Relaxed crystal structures

Ga2O3 (Pnma), relaxed in r2SCAN+U:
{"group": "Pbnm", "cell": {"a": 4.983, "b": 5.008, "c": 7.668}, "sites": [["Ga", "4c", 1.002, 0.0255, 0.25], ["Ga", "4b", 0.5, 0, 0], ["O", "4c", 0.1337, 0.3906, 0.25], ["O", "8d", 0.6674, 0.325, 0.0749]]}

Fe2O3 (Pmn21), relaxed in r2SCAN+U:
{"group": "Pmn2_1", "cell": {"a": 3.055, "b": 7.239, "c": 4.818}, "sites": [["Fe", "2a", 0, 0.1295, 0], ["Fe", "2a", 0, 0.6363, 0.0369], ["O", "2a", 0, 0.7705, 0.7146], ["O", "2a", 0, 0.9056, 0.2276], ["O", "2a", 0, 0.4088, 0.7741]]}

Fe2O3 (P42/m), relaxed in r2SCAN+U:
{"group": "P4_2/m", "cell": {"a": 10.324, "c": 2.986}, "sites": [["Fe", "4j", 0.0976, 0.1881, 0], ["Fe", "4j", 0.6386, 0.3478, 0], ["O", "4j", 0.8253, -0.0253, 0], ["O", "4j", 0.7238, 0.1964, 0], ["O", "4j", 0.4563, 0.3274, 0]]}
